Relaxed structures: Im-3m K(100) on Cmcm ZrSi2(010)

1 cell of K(100) on 2 of ZrSi2(010), with [010] along [101]; the film is strained by −1.8% and −2.3% in the plane and +3.7% along its normal. The learned potential PET-MAD placed the film on the substrate, for up to three pairs of terminations. DFT then relaxed up to 6 Å on each side of the interface, with the rest of the substrate held and the rest of the film rigid, and the same atoms of each slab alone.

The interface (K5Si16Zr8), relaxed in r2SCAN+rVV10:
29
Lattice="3.6636 3.682 0 -3.6636 3.682 0 0 0 40.32" pbc="T T F"
Si -0.919 1.839 7.401
Si -0.919 5.521 7.401
Zr -2.751 3.681 7.989
Zr 0.913 3.681 7.989
Si 0.916 1.842 10.104
Si -0.918 3.683 10.107
Si 2.746 3.683 10.107
Si 0.916 5.524 10.104
Zr -0.916 1.841 12.254
Zr -0.916 5.523 12.254
Si -2.748 3.682 13.049
Si 0.916 3.682 13.049
Si -0.916 3.682 14.59
Si 2.748 3.682 14.59
Zr 0.916 1.841 15.385
Zr 0.916 5.523 15.385
Si -0.909 1.84 17.555
Si -2.748 3.685 17.55
Si 0.915 3.678 17.55
Si -0.923 5.522 17.555
Si 0.915 1.839 19.589
Zr -0.916 3.68 19.697
Zr 2.746 3.68 19.697
Si 0.915 5.522 20.839
K 0.895 1.811 22.695
K 0.896 5.494 24.592
K 0.89 1.806 27.571
K 0.902 5.485 30.278
K 0.923 1.804 33.117

The strained slab of Im-3m K(100) alone (K5), relaxed in r2SCAN+rVV10:
5
Lattice="3.6636 3.682 0 -3.6636 3.682 0 0 0 25.6" pbc="T T F"
K 0.908 1.803 7.255
K 0.892 5.481 10.095
K 0.882 1.798 12.799
K 0.895 5.478 15.506
K 0.915 1.797 18.345

The interface (K5Si16Zr8), relaxed in r2SCAN+rVV10:
29
Lattice="3.6636 3.682 0 -3.6636 3.682 0 0 0 40.32" pbc="T T F"
Si 0.911 1.836 7.403
Si -0.914 3.683 7.405
Si 2.75 3.683 7.405
Si 0.911 5.518 7.403
Zr -0.917 1.838 9.578
Zr -0.917 5.52 9.578
Si -2.749 3.68 10.32
Si 0.915 3.68 10.32
Si -0.916 3.682 11.878
Si 2.748 3.682 11.878
Zr 0.916 1.841 12.673
Zr 0.916 5.523 12.673
Si -0.916 1.841 14.811
Si -2.748 3.682 14.809
Si 0.916 3.682 14.809
Si -0.916 5.523 14.811
Zr 2.748 3.603 16.951
Zr -0.916 3.762 16.951
Si 0.772 1.841 17.916
Si 1.061 5.523 17.915
Si -0.916 5.523 19.201
Zr -2.747 3.682 19.979
Zr 0.917 3.683 19.979
Si -0.915 1.841 21.102
K -0.914 5.521 22.714
K -0.904 1.86 24.621
K -0.876 5.577 27.587
K -0.864 1.892 30.294
K -0.844 5.576 33.133

The interface (K5Si16Zr8), relaxed in r2SCAN+rVV10:
29
Lattice="3.6636 3.682 0 -3.6636 3.682 0 0 0 40.32" pbc="T T F"
Zr -0.92 3.681 6.978
Zr 2.744 3.681 6.978
Si 0.914 1.838 7.316
Si 0.914 5.52 7.316
Si -0.917 1.84 9.003
Si -0.917 5.522 9.003
Zr -2.749 3.68 9.91
Zr 0.915 3.68 9.91
Si 0.916 1.841 12.022
Si -0.916 3.682 12.024
Si 2.748 3.682 12.024
Si 0.916 5.523 12.022
Zr -0.916 1.841 14.16
Zr -0.916 5.523 14.16
Si -2.748 3.682 14.955
Si 0.916 3.682 14.955
Si -0.915 3.681 16.538
Si 2.748 3.682 16.538
Zr 0.917 1.84 17.228
Zr 0.916 5.522 17.249
Si -0.88 1.84 19.433
Si 0.916 3.647 19.427
Si -2.747 3.714 19.436
Si -0.949 5.522 19.439
K 0.936 5.496 22.167
K 0.929 1.79 25.001
K 0.918 5.452 27.8
K 0.931 1.767 30.507
K 0.951 5.451 33.346
